Relaxed structures: BiITe on MgAl2Se4

In the stack, the two sheets are strained by up to about 3% to share a cell.

The stack (Al8Bi3I3Mg4Se16Te3), relaxed in r2SCAN+rVV10:
37
Lattice="7.6429 0 0 -3.8215 6.619 0 0 0 31.0548" pbc="T T F"
Se 0 0 6.983
Se 3.821 0 6.983
Se -1.911 3.31 6.983
Se 1.911 3.309 6.983
Al 0 2.206 8.058
Al 3.821 2.206 8.058
Al -1.911 5.516 8.058
Al 1.911 5.516 8.058
Se 0 2.206 10.338
Se 3.822 2.206 10.338
Se -1.91 5.515 10.338
Se 1.911 5.515 10.338
Mg 0 0 11.787
Mg 3.821 0 11.788
Mg -1.911 3.31 11.788
Mg 1.911 3.31 11.788
Se 1.91 1.104 13.236
Se 5.732 1.102 13.237
Se -0.001 4.413 13.235
Se 3.822 4.414 13.236
Al 1.909 1.102 15.514
Al 5.733 1.1 15.515
Al -0.002 4.414 15.512
Al 3.824 4.415 15.513
Se 0.002 0.001 16.599
Se 3.815 0 16.592
Se 1.914 3.318 16.579
Se 5.734 3.301 16.587
Te 5.412 0.171 20.283
Te 1.58 2.366 20.293
Te -2.241 4.592 20.287
Bi 0.31 0.17 21.975
Bi 4.132 2.376 21.977
Bi 0.31 4.584 21.977
I 2.862 0.17 24.034
I -0.966 2.38 24.034
I 2.855 4.578 24.035
